Relaxed structures from a DFT study of interstitial H in amorphous InGaZnO4 of low density (4.75 g/cm³)

They can include metastable forms and reference structures, such as a clean host or a free molecule. Learned potentials proposed many of the starting structures, and made any amorphous part.

A periodic cell (24 Ga, 1 H, 24 In, 96 O and 24 Zn atoms, charge +1), relaxed in r2SCAN:
169
Lattice="13.9776 0 0 0 13.9776 0 0 0 13.9776" pbc="T T T"
In 5.9 4.092 0.011
Zn 8.571 12.675 0.014
O 2.166 1.36 0.212
In 0.586 4.349 0.218
Zn 4.032 0.639 0.308
O 12.816 3.02 0.271
O 13.28 10.13 0.332
O 10.516 12.669 0.326
O 13.257 0.324 0.372
O 2.316 5.743 0.474
O 10.725 5.28 0.721
O 10.232 9.634 0.686
Ga 10.654 7.796 0.814
O 8.811 7.409 0.887
Ga 8.908 5.577 0.959
H 0.034 10.098 1.013
O 7.549 11.51 1.143
In 5.202 7.497 1.338
In 11.543 11.071 1.263
O 6.266 9.212 1.375
In 8.325 9.462 1.416
Zn 10.852 3.549 1.518
Ga 12.882 1.696 1.626
O 3.309 8.368 1.646
Ga 2.01 7.028 1.725
O 0.276 7.664 1.75
In 0.843 12.362 1.844
O 4.203 11.451 1.85
O 4.729 0.776 2.001
O 5.791 3.688 2.05
Ga 5.965 10.975 1.981
Zn 1.917 1.43 2.245
O 0.262 4.732 2.225
O 1.243 10.32 2.156
O 12.829 12.421 2.322
Ga 3.059 10.066 2.435
O 2.903 3.072 2.481
O 11.344 7.342 2.467
O 8.641 4.896 2.668
O 2.147 13.582 2.668
O 11.549 2.337 2.775
Ga 4.659 2.449 2.825
O 0.16 1.768 2.889
Zn 3.983 13.214 2.986
In 13.055 6.272 3.076
O 5.518 6.462 3.105
O 12.005 10.027 3.135
Ga 1.769 4.259 3.301
Zn 6.785 4.801 3.276
O 2.331 6.138 3.317
O 8.931 9.59 3.42
Zn 0.03 9.296 3.452
O 6.161 10.81 3.833
Ga 12.567 11.622 3.976
Ga 3.988 6.078 4.142
In 10.761 8.601 4.07
O 3.342 9.982 4.223
In 9.943 5.051 4.299
O 12.04 4.934 4.393
In 13.029 2.647 4.525
O 5.092 2.196 4.556
O 13.389 7.76 4.56
Ga 7.683 10.187 4.629
O 0.076 10.926 4.717
O 11.175 12.468 4.724
O 0.828 3.774 4.79
O 4.246 13.094 4.843
O 3.538 4.498 4.927
O 9.859 6.96 5.031
O 6.593 5.192 5.204
Zn 6.266 7.156 5.16
In 4.65 11.183 5.353
O 4.386 7.179 5.516
O 9.099 3.702 5.597
Zn 3.226 8.614 5.553
O 8.236 11.649 5.616
Zn 4.953 0.647 5.696
Zn 5.159 3.738 5.652
O 7.251 8.696 5.68
Zn 11.761 13.911 5.676
O 13.261 0.967 5.852
Zn 10.1 11.406 5.875
O 10.42 9.482 6.025
Zn 1.984 4.505 6.087
O 6.844 0.535 6.196
O 11.874 3.123 6.378
Zn 12.299 4.977 6.433
Zn 0.39 10.47 6.466
In 13.897 7.519 6.607
In 8.963 7.993 6.608
O 1.615 8.702 6.568
Zn 10.004 2.447 6.699
Ga 7.338 12.826 6.706
In 7.663 4.45 6.913
O 0.258 5.502 6.942
O 4.005 9.838 7.008
O 5.845 11.811 7.035
O 10.645 0.646 7.171
O 5.86 3.519 7.496
O 13.104 9.203 7.498
O 8.432 6.198 7.625
O 4.497 1.282 7.654
O 10.627 11.767 7.7
In 12.584 1.662 7.824
O 2.606 4.41 7.894
O 1.352 11.069 7.998
In 6.799 1.451 8.067
O 11.64 5.823 8.056
Ga 2.519 9.537 8.111
O 8.493 2.812 8.213
Zn 3.987 3.166 8.215
In 11.199 9.794 8.168
O 8.1 13.48 8.275
Zn 4.877 11.051 8.36
Ga 9.913 13.33 8.364
Ga 0.89 4.527 8.496
O 9.904 8.194 8.528
O 0.235 2.794 8.662
Ga 9.957 6.33 8.677
O 13.403 0.113 9.064
O 11.249 2.749 9.207
O 2.658 13.633 9.334
Ga 4.135 0.735 9.391
O 1.536 8.642 9.406
Zn 0.021 9.862 9.37
Ga 2.131 11.915 9.49
O 3.536 10.706 9.562
In 1.125 1.162 9.688
Ga 9.523 3.237 9.715
In 12.093 4.559 9.804
O 12.274 10.533 9.796
O 5.905 0.82 9.937
O 0.047 5.368 9.875
O 3.132 2.232 9.965
O 9.874 5.059 9.998
O 10.539 13.422 10.064
In 12.49 12.578 10.189
O 0.706 11.629 10.578
Zn 2.005 8.102 11.129
O 8.897 2.387 11.224
Zn 9.646 0.473 11.412
Zn 0.988 5.419 11.517
O 2.692 6.435 11.618
O 1.198 0.956 11.715
O 11.801 4.144 11.844
In 6.415 0.785 11.961
O 11.416 0.934 12.236
In 2.898 2.331 12.161
O 12.639 12.298 12.279
O 1.435 3.781 12.428
O 0.908 9.044 12.398
O 4.396 0.719 12.464
In 0.354 11.057 12.537
O 8.14 13.707 12.456
Ga 11.608 2.642 12.845
O 4.198 3.888 12.806
Ga 8.543 3.043 12.972
Ga 3.502 5.598 13.032
Zn 11.774 5.636 13.04
O 13.774 5.962 13.053
O 6.86 2.356 13.21
O 11.648 7.568 13.299
Ga 0.931 0.265 13.351
Ga 11.84 13.534 13.357
O 7.934 4.703 13.655
In 13.655 7.97 13.671
O 5.139 6.155 13.806
O 1.297 12.466 13.754
O 10.051 2.652 13.905

A periodic cell (24 Ga, 1 H, 24 In, 96 O and 24 Zn atoms, charge +1), relaxed in HSE06:
169
Lattice="13.9776 0 0 0 13.9776 0 0 0 13.9776" pbc="T T T"
In 5.895 4.093 0.001
Zn 8.575 12.665 0.008
O 2.175 1.335 0.211
In 0.562 4.381 0.208
Zn 4.026 0.602 0.311
O 12.808 3.033 0.258
O 13.282 10.129 0.332
O 10.529 12.645 0.318
O 13.251 0.342 0.368
O 2.304 5.75 0.453
O 10.721 5.286 0.723
O 10.228 9.632 0.707
Ga 10.658 7.796 0.817
O 8.817 7.409 0.891
Ga 8.909 5.58 0.959
H 0.028 10.085 1.009
O 7.529 11.489 1.117
In 5.19 7.489 1.331
In 11.55 11.056 1.264
O 6.26 9.194 1.374
In 8.312 9.458 1.392
Zn 10.822 3.54 1.527
Ga 12.888 1.722 1.617
Ga 2.002 7.015 1.72
O 0.272 7.638 1.708
O 3.308 8.353 1.668
In 0.851 12.333 1.845
O 4.198 11.431 1.852
O 4.722 0.761 2.006
O 5.798 3.668 2.029
Ga 5.957 10.957 1.977
Zn 1.924 1.413 2.246
O 0.255 4.75 2.214
O 1.246 10.306 2.173
O 12.843 12.393 2.312
O 2.908 3.056 2.505
O 11.354 7.369 2.473
Ga 3.06 10.053 2.451
O 8.664 4.885 2.668
O 2.134 13.561 2.669
O 11.568 2.344 2.78
Ga 4.669 2.436 2.82
O 0.17 1.793 2.872
Zn 3.97 13.204 3.001
In 13.054 6.287 3.083
O 5.518 6.436 3.075
O 11.986 10.032 3.151
Ga 1.753 4.247 3.282
Zn 6.794 4.789 3.258
O 2.349 6.106 3.291
O 8.887 9.608 3.397
Zn 0.028 9.315 3.487
O 6.143 10.819 3.831
In 10.687 8.629 4.032
Ga 12.555 11.63 3.975
Ga 3.998 6.061 4.122
O 3.347 9.995 4.238
In 9.93 5.082 4.318
O 12.011 4.993 4.402
O 5.109 2.197 4.548
In 13.061 2.606 4.534
O 13.506 7.733 4.549
Ga 7.66 10.2 4.628
O 0.053 10.944 4.737
O 11.167 12.475 4.714
O 0.823 3.779 4.781
O 3.555 4.504 4.942
O 4.231 13.093 4.862
O 9.793 6.998 4.995
O 6.615 5.188 5.194
Zn 6.272 7.15 5.164
In 4.647 11.194 5.366
O 4.392 7.181 5.476
Zn 5.177 3.739 5.646
Zn 3.248 8.621 5.566
O 8.225 11.664 5.6
Zn 4.947 0.657 5.699
O 9.137 3.755 5.655
O 7.253 8.704 5.678
Zn 11.709 13.921 5.687
O 13.253 0.931 5.846
Zn 10.086 11.407 5.862
O 10.414 9.483 6.003
Zn 1.994 4.501 6.077
O 6.83 0.535 6.222
O 11.925 3.108 6.359
Zn 12.307 4.975 6.428
Zn 0.412 10.48 6.479
In 13.942 7.526 6.595
In 8.96 8.012 6.606
O 1.64 8.713 6.587
Ga 7.334 12.827 6.712
Zn 10.043 2.493 6.76
In 7.66 4.469 6.927
O 0.252 5.514 6.951
O 4.025 9.831 7.024
O 5.854 11.798 7.034
O 10.654 0.655 7.199
O 5.867 3.535 7.5
O 13.113 9.189 7.486
O 8.417 6.224 7.625
O 4.498 1.306 7.674
O 10.611 11.758 7.691
In 12.612 1.645 7.814
O 2.592 4.404 7.894
O 1.383 11.075 8.011
In 6.79 1.464 8.072
O 11.61 5.809 8.055
Ga 2.54 9.542 8.127
In 11.215 9.798 8.146
O 8.469 2.824 8.231
Zn 3.994 3.191 8.248
O 8.107 13.477 8.27
Zn 4.929 11.002 8.376
Ga 9.914 13.32 8.37
Ga 0.875 4.499 8.481
O 9.913 8.211 8.51
O 0.269 2.747 8.63
Ga 9.941 6.347 8.675
O 13.4 0.113 9.09
O 11.229 2.786 9.147
Ga 4.136 0.746 9.401
O 1.56 8.652 9.417
Zn 0.04 9.873 9.364
O 2.667 13.633 9.357
Ga 2.159 11.909 9.509
O 3.565 10.709 9.576
In 1.13 1.144 9.703
Ga 9.51 3.255 9.717
In 12.059 4.575 9.8
O 12.285 10.549 9.762
O 5.908 0.823 9.939
O 0.029 5.303 9.872
O 3.134 2.229 9.99
O 9.848 5.079 9.997
O 10.537 13.408 10.068
In 12.482 12.575 10.193
O 0.732 11.609 10.588
Zn 2.029 8.118 11.144
O 8.92 2.399 11.228
Zn 9.638 0.467 11.415
Zn 0.991 5.397 11.504
O 2.687 6.429 11.611
O 1.197 0.964 11.726
O 11.764 4.139 11.831
In 6.407 0.782 11.961
In 2.898 2.327 12.177
O 11.393 0.934 12.262
O 12.66 12.312 12.271
O 0.905 9.048 12.406
O 4.405 0.716 12.469
O 1.451 3.783 12.457
In 0.359 11.057 12.539
O 8.119 13.704 12.454
Ga 11.587 2.648 12.848
O 4.201 3.885 12.803
Ga 8.535 3.058 12.962
Ga 3.495 5.588 13.022
Zn 11.755 5.638 13.032
O 13.757 5.963 13.023
O 6.853 2.375 13.171
O 11.649 7.576 13.304
Ga 0.925 0.262 13.357
Ga 11.847 13.53 13.361
O 7.925 4.707 13.663
In 13.653 7.961 13.655
O 5.125 6.152 13.805
O 1.28 12.462 13.761
O 10.033 2.666 13.907

A periodic cell (24 Ga, 1 H, 24 In, 96 O and 24 Zn atoms, charge -1), relaxed in r2SCAN:
169
Lattice="13.9776 0 0 0 13.9776 0 0 0 13.9776" pbc="T T T"
In 5.883 4.136 0.059
In 0.507 4.449 0.135
O 2.16 1.417 0.195
O 12.854 3.039 0.181
O 13.239 10.293 0.154
O 10.532 12.706 0.218
Zn 4.026 0.677 0.311
O 13.249 0.377 0.364
O 2.262 5.723 0.553
O 10.743 5.261 0.671
O 10.144 9.718 0.701
O 8.849 7.444 0.756
Ga 10.651 7.913 0.763
Ga 8.94 5.641 0.974
In 11.592 11.086 1.128
O 7.534 11.53 1.132
O 6.193 9.242 1.38
In 8.256 9.404 1.458
Ga 12.909 1.809 1.58
Zn 10.575 3.532 1.639
In 0.81 12.099 1.641
In 5.319 7.379 1.655
Ga 1.972 6.985 1.84
O 0.246 7.675 1.789
O 3.365 8.232 1.853
O 4.179 11.425 1.913
Ga 5.955 11.001 1.974
O 4.568 0.777 2.065
O 5.882 3.553 2.071
O 0.045 4.726 2.143
Zn 1.922 1.349 2.227
O 1.354 10.2 2.185
O 12.842 12.428 2.273
O 11.264 7.356 2.43
O 1.973 13.473 2.548
O 2.839 3.073 2.594
O 8.938 4.587 2.573
H 4.492 5.49 2.62
Ga 3.122 9.984 2.553
O 0.225 2.034 2.817
O 11.558 2.327 2.76
O 6.884 6.639 2.753
Ga 4.607 2.467 2.858
In 12.973 6.301 3.038
Zn 3.787 13.155 3.007
O 11.996 10.025 3.052
Ga 1.447 4.11 3.212
Zn 6.974 4.711 3.175
Zn 13.969 9.275 3.295
O 8.934 9.612 3.439
O 2.003 6.019 3.451
O 6.169 10.868 3.844
Ga 12.566 11.61 3.899
Ga 3.812 5.932 3.962
In 10.786 8.623 4.059
In 9.958 5.062 4.342
O 12.047 4.945 4.424
O 3.265 10.095 4.363
In 12.948 2.651 4.525
O 4.611 7.494 4.464
O 13.245 7.801 4.538
O 4.918 2.289 4.627
Zn 6.528 7.148 4.636
Ga 7.674 10.197 4.633
O 0.036 10.87 4.673
O 11.188 12.447 4.708
O 0.768 3.728 4.857
O 4.182 13.129 4.855
O 9.834 6.98 5.014
O 6.648 5.149 5.104
O 3.626 4.929 5.437
In 4.661 11.219 5.36
Zn 3.438 8.509 5.499
O 9.104 3.696 5.612
O 7.238 8.683 5.641
O 8.229 11.654 5.647
Zn 4.879 0.69 5.699
Zn 5.17 3.854 5.651
Zn 11.755 13.882 5.676
O 13.229 0.976 5.828
Zn 10.101 11.411 5.866
O 10.436 9.487 6.024
Zn 1.903 4.581 6.096
O 6.785 0.552 6.182
O 11.848 3.136 6.402
Zn 0.524 10.481 6.379
Zn 12.31 4.989 6.454
In 13.957 7.541 6.5
O 1.78 8.554 6.492
In 8.931 8.009 6.593
Zn 9.988 2.457 6.747
Ga 7.306 12.85 6.691
In 7.645 4.473 6.882
O 0.232 5.527 6.969
O 5.81 11.834 7.04
O 4.159 9.628 7.054
O 10.636 0.642 7.164
O 5.865 3.531 7.523
O 13.213 9.221 7.462
O 8.416 6.211 7.614
O 4.462 1.304 7.664
O 10.646 11.776 7.697
In 12.567 1.677 7.822
O 1.544 11.022 7.87
O 2.548 4.397 7.954
In 6.76 1.488 8.054
O 11.612 5.803 8.075
Ga 2.592 9.42 8.055
In 11.263 9.773 8.093
O 8.48 2.817 8.212
Zn 3.952 3.185 8.181
Ga 9.891 13.329 8.349
O 8.079 13.496 8.25
Zn 4.927 10.946 8.355
Ga 0.852 4.533 8.542
O 9.92 8.203 8.495
O 0.188 2.799 8.699
Ga 9.938 6.338 8.668
O 13.411 0.106 9
O 11.216 2.767 9.219
O 2.658 13.611 9.349
Ga 4.115 0.746 9.405
O 1.588 8.605 9.376
Zn 0.069 9.834 9.351
Ga 2.193 11.861 9.434
O 3.599 10.668 9.583
In 1.113 1.154 9.696
Ga 9.488 3.26 9.724
O 12.29 10.509 9.745
In 12.063 4.578 9.839
O 5.893 0.834 9.931
O 0.015 5.399 9.9
O 3.109 2.227 9.978
O 9.817 5.082 9.999
O 10.514 13.442 10.047
In 12.466 12.571 10.092
O 0.716 11.558 10.452
Zn 2.07 8.161 11.141
O 8.854 2.425 11.236
Zn 9.634 0.507 11.415
Zn 1.008 5.566 11.516
O 1.168 1.028 11.719
O 2.749 6.499 11.685
O 11.756 4.242 11.871
In 6.405 0.817 11.962
O 11.374 1.043 12.211
In 2.862 2.397 12.174
O 12.717 12.499 12.153
O 0.965 9.106 12.349
O 1.417 3.878 12.372
O 8.121 13.719 12.44
O 4.39 0.759 12.473
In 0.307 11.098 12.467
Ga 11.546 2.739 12.874
O 4.167 3.927 12.868
Ga 8.509 3.082 12.995
O 13.8 6.141 13.04
Ga 3.494 5.655 13.14
Zn 11.812 5.755 13.075
O 6.824 2.396 13.207
O 11.684 7.689 13.291
Ga 11.849 13.627 13.295
Ga 0.916 0.304 13.351
O 1.344 12.506 13.627
O 7.92 4.728 13.709
In 13.673 8.206 13.735
O 9.996 2.64 13.94
O 5.104 6.168 13.963
Zn 8.584 12.656 13.972

A periodic cell (24 Ga, 1 H, 24 In, 96 O and 24 Zn atoms, charge -1), relaxed in HSE06:
169
Lattice="13.9776 0 0 0 13.9776 0 0 0 13.9776" pbc="T T T"
In 5.877 4.133 0.038
In 0.495 4.474 0.14
O 13.22 10.265 0.132
O 2.162 1.39 0.192
O 12.841 3.061 0.174
O 10.544 12.685 0.221
Zn 4.008 0.638 0.307
O 13.239 0.401 0.361
O 2.26 5.737 0.537
O 10.728 5.269 0.663
O 10.152 9.707 0.714
O 8.852 7.445 0.765
Ga 10.655 7.901 0.763
Ga 8.934 5.642 0.965
In 11.607 11.066 1.125
O 7.524 11.521 1.106
O 6.2 9.236 1.352
In 8.255 9.413 1.426
Ga 12.902 1.835 1.571
Zn 10.549 3.532 1.643
In 5.323 7.375 1.601
In 0.84 12.1 1.674
Ga 1.979 6.985 1.834
O 0.256 7.668 1.767
O 3.381 8.224 1.879
O 4.182 11.412 1.918
O 5.869 3.562 2.043
Ga 5.955 10.989 1.958
O 4.588 0.771 2.052
O 0.055 4.737 2.144
Zn 1.914 1.352 2.227
O 1.369 10.207 2.221
O 12.864 12.393 2.26
O 11.288 7.37 2.43
O 2.842 3.063 2.604
O 8.941 4.606 2.58
H 4.481 5.524 2.596
Ga 3.135 9.974 2.575
O 1.992 13.477 2.559
O 6.847 6.644 2.741
O 0.217 2.035 2.806
O 11.563 2.34 2.762
Ga 4.615 2.459 2.843
Zn 3.809 13.165 3.012
In 12.987 6.309 3.051
O 11.989 10.024 3.067
Ga 1.457 4.115 3.211
Zn 6.963 4.718 3.158
Zn 13.971 9.279 3.321
O 2.01 6.015 3.437
O 8.909 9.626 3.407
O 6.169 10.873 3.827
Ga 12.565 11.611 3.898
Ga 3.808 5.932 3.962
In 10.731 8.64 4.019
In 9.951 5.082 4.349
O 12.026 4.98 4.426
O 3.308 10.088 4.383
In 12.966 2.624 4.523
O 4.597 7.454 4.55
O 13.329 7.777 4.537
O 4.966 2.276 4.6
Zn 6.515 7.147 4.631
Ga 7.668 10.208 4.621
O 0.025 10.884 4.695
O 11.188 12.45 4.692
O 0.755 3.73 4.844
O 4.186 13.128 4.866
O 9.798 7.004 4.981
O 6.663 5.139 5.097
O 3.608 4.85 5.375
In 4.684 11.234 5.356
Zn 3.453 8.521 5.549
Zn 5.187 3.844 5.633
O 7.252 8.693 5.624
O 8.219 11.669 5.625
Zn 4.881 0.7 5.701
O 9.142 3.746 5.664
Zn 11.705 13.893 5.681
O 13.217 0.95 5.813
Zn 10.09 11.41 5.843
O 10.43 9.486 5.997
Zn 1.901 4.561 6.094
O 6.776 0.542 6.218
O 11.89 3.121 6.388
Zn 12.315 4.984 6.449
Zn 0.536 10.473 6.394
In 0.001 7.543 6.503
O 1.776 8.576 6.521
In 8.933 8.021 6.579
Ga 7.305 12.841 6.707
Zn 10.023 2.499 6.809
In 7.642 4.492 6.886
O 0.228 5.536 6.976
O 5.82 11.804 7.039
O 4.162 9.605 7.106
O 10.645 0.648 7.188
O 5.871 3.546 7.516
O 13.204 9.204 7.46
O 8.407 6.234 7.607
O 4.459 1.327 7.679
O 10.62 11.764 7.678
In 12.596 1.66 7.805
O 1.538 11.018 7.91
O 2.54 4.403 7.952
In 6.75 1.502 8.059
O 11.589 5.8 8.071
Ga 2.594 9.423 8.09
In 11.265 9.783 8.075
O 8.456 2.829 8.226
Zn 3.96 3.21 8.208
O 8.087 13.483 8.254
Zn 4.963 10.901 8.375
Ga 9.894 13.318 8.354
Ga 0.842 4.51 8.531
O 9.92 8.221 8.473
O 0.224 2.758 8.663
Ga 9.924 6.358 8.661
O 13.404 0.108 9.025
O 11.196 2.803 9.161
Zn 0.078 9.856 9.342
Ga 4.112 0.758 9.411
O 1.597 8.615 9.405
O 2.659 13.616 9.36
Ga 2.208 11.861 9.467
O 3.621 10.691 9.612
In 1.115 1.14 9.708
Ga 9.476 3.281 9.723
O 12.294 10.539 9.712
In 12.03 4.594 9.829
O 5.891 0.841 9.93
O 13.974 5.338 9.899
O 3.108 2.227 9.999
O 9.796 5.104 9.991
In 12.465 12.576 10.114
O 10.516 13.427 10.05
O 0.735 11.55 10.488
O 8.877 2.439 11.236
Zn 2.092 8.176 11.17
Zn 9.628 0.503 11.412
Zn 1 5.537 11.51
O 1.167 1.027 11.726
O 2.738 6.483 11.671
O 11.722 4.232 11.851
In 6.394 0.811 11.959
O 11.354 1.038 12.237
In 2.858 2.388 12.185
O 12.733 12.506 12.162
O 1.43 3.873 12.411
O 0.986 9.106 12.389
O 8.103 13.719 12.433
O 4.394 0.747 12.471
In 0.313 11.09 12.489
Ga 11.531 2.742 12.876
O 4.165 3.916 12.862
Ga 8.502 3.092 12.981
O 13.783 6.132 13.024
Ga 3.482 5.638 13.121
Zn 11.792 5.75 13.059
O 6.818 2.411 13.164
O 11.682 7.685 13.29
Ga 11.852 13.622 13.305
Ga 0.904 0.298 13.355
O 7.908 4.729 13.708
In 13.668 8.191 13.728
O 1.322 12.502 13.655
O 9.98 2.653 13.937
O 5.098 6.162 13.929
Zn 8.592 12.656 13.963

A periodic cell (24 Ga, 24 In, 96 O and 24 Zn atoms), relaxed in r2SCAN:
168
Lattice="13.9776 0 0 0 13.9776 0 0 0 13.9776" pbc="T T T"
In 5.878 4.12 0.042
Zn 8.61 12.709 0.011
In 0.531 4.459 0.128
O 2.177 1.387 0.185
O 12.861 3.07 0.19
O 13.286 10.305 0.212
Zn 4.033 0.624 0.285
O 10.551 12.71 0.259
O 13.27 0.391 0.384
O 2.309 5.719 0.496
O 10.747 5.281 0.696
O 10.195 9.694 0.709
Ga 10.656 7.872 0.825
O 8.833 7.44 0.88
Ga 8.939 5.622 0.962
In 11.614 11.085 1.161
O 7.571 11.589 1.165
O 6.252 9.303 1.311
In 5.363 7.467 1.433
In 8.307 9.492 1.443
Ga 12.945 1.832 1.577
Zn 10.604 3.546 1.643
In 0.817 12.04 1.63
Ga 2.043 6.946 1.809
O 0.32 7.637 1.832
O 3.428 8.203 1.886
O 4.198 11.414 1.898
O 4.618 0.703 2.027
Ga 5.983 11.045 1.974
O 5.75 3.646 2.074
O 0.109 4.756 2.143
Zn 1.926 1.26 2.204
O 1.389 10.159 2.213
O 12.868 12.417 2.299
O 11.302 7.341 2.482
O 2.864 2.952 2.607
O 8.887 4.611 2.583
Ga 3.159 9.973 2.551
O 1.971 13.408 2.568
O 0.279 2.1 2.8
O 11.588 2.335 2.76
Ga 4.631 2.384 2.836
O 6.542 6.555 2.797
Zn 3.798 13.13 3.01
In 13.007 6.28 3.079
O 12.027 10.002 3.084
Ga 1.433 3.938 3.176
Zn 6.948 4.67 3.196
O 2.23 5.85 3.321
Zn 0.037 9.246 3.353
O 8.947 9.631 3.437
O 6.186 10.87 3.837
Ga 12.602 11.592 3.924
In 10.774 8.627 4.072
In 9.94 5.068 4.348
O 12.026 4.931 4.437
Ga 3.686 5.939 4.354
O 3.344 10.066 4.354
In 12.897 2.658 4.542
O 5.08 2.169 4.566
O 13.347 7.748 4.576
Ga 7.686 10.202 4.634
Zn 6.52 7.136 4.66
O 4.572 7.396 4.731
O 0.071 10.847 4.699
O 11.225 12.428 4.734
O 0.712 3.748 4.838
O 4.178 13.108 4.862
O 9.777 6.989 4.997
O 6.636 5.126 5.125
O 3.595 4.539 5.396
In 4.697 11.22 5.382
Zn 5.29 3.688 5.637
O 9.092 3.692 5.611
Zn 3.387 8.583 5.575
O 7.229 8.676 5.619
Zn 4.918 0.635 5.723
O 8.241 11.633 5.676
Zn 11.772 13.87 5.701
O 13.226 0.997 5.831
Zn 10.118 11.402 5.877
O 10.433 9.473 6.038
O 6.821 0.53 6.215
Zn 1.851 4.346 6.167
O 11.823 3.137 6.428
Zn 0.482 10.462 6.427
Zn 12.292 4.985 6.48
In 13.945 7.513 6.58
In 8.919 8.018 6.606
O 1.75 8.562 6.561
Zn 9.971 2.438 6.742
Ga 7.338 12.831 6.735
In 7.661 4.476 6.911
O 0.223 5.491 6.994
O 4.133 9.678 7.086
O 5.826 11.834 7.073
O 10.643 0.637 7.178
O 5.889 3.511 7.539
O 13.182 9.205 7.495
O 8.41 6.223 7.627
O 4.475 1.299 7.658
O 10.649 11.769 7.71
In 12.559 1.684 7.846
O 1.498 11.03 7.913
O 2.549 4.389 7.97
In 6.789 1.471 8.08
O 11.604 5.837 8.086
Ga 2.578 9.453 8.117
In 11.242 9.776 8.134
O 8.499 2.814 8.222
Zn 3.978 3.188 8.204
O 8.099 13.483 8.294
Zn 4.916 10.98 8.392
Ga 9.912 13.324 8.373
O 9.888 8.219 8.518
Ga 0.851 4.542 8.578
O 0.205 2.8 8.691
Ga 9.925 6.357 8.688
O 13.416 0.11 9.006
O 11.233 2.775 9.256
O 2.662 13.618 9.349
Ga 4.126 0.744 9.402
O 1.562 8.614 9.411
Zn 0.048 9.839 9.379
Ga 2.17 11.881 9.457
O 3.572 10.677 9.599
In 1.121 1.159 9.69
Ga 9.498 3.261 9.737
O 12.28 10.518 9.779
O 5.901 0.832 9.936
In 12.05 4.605 9.853
O 0 5.416 9.915
O 3.122 2.23 9.97
O 9.815 5.088 10.007
In 12.49 12.58 10.125
O 10.543 13.45 10.065
O 0.701 11.579 10.483
O 8.856 2.426 11.246
Zn 2.061 8.17 11.169
Zn 9.653 0.512 11.421
Zn 1.003 5.58 11.519
O 2.758 6.491 11.623
O 1.165 1.032 11.716
O 11.756 4.261 11.888
In 6.416 0.816 11.966
O 11.382 1.048 12.241
In 2.869 2.378 12.165
O 12.727 12.504 12.192
O 4.397 0.743 12.449
O 1.451 3.892 12.369
O 0.985 9.104 12.403
O 8.14 13.735 12.447
In 0.311 11.09 12.487
O 4.197 3.905 12.813
Ga 11.556 2.75 12.88
Ga 8.514 3.073 13.003
Ga 3.498 5.619 13.053
Zn 11.832 5.764 13.09
O 13.818 6.154 13.053
O 6.838 2.374 13.246
Ga 0.922 0.287 13.342
Ga 11.859 13.634 13.328
O 11.703 7.685 13.357
O 1.363 12.497 13.632
O 7.915 4.728 13.699
In 13.695 8.207 13.794
O 5.113 6.159 13.869
O 10.008 2.663 13.954
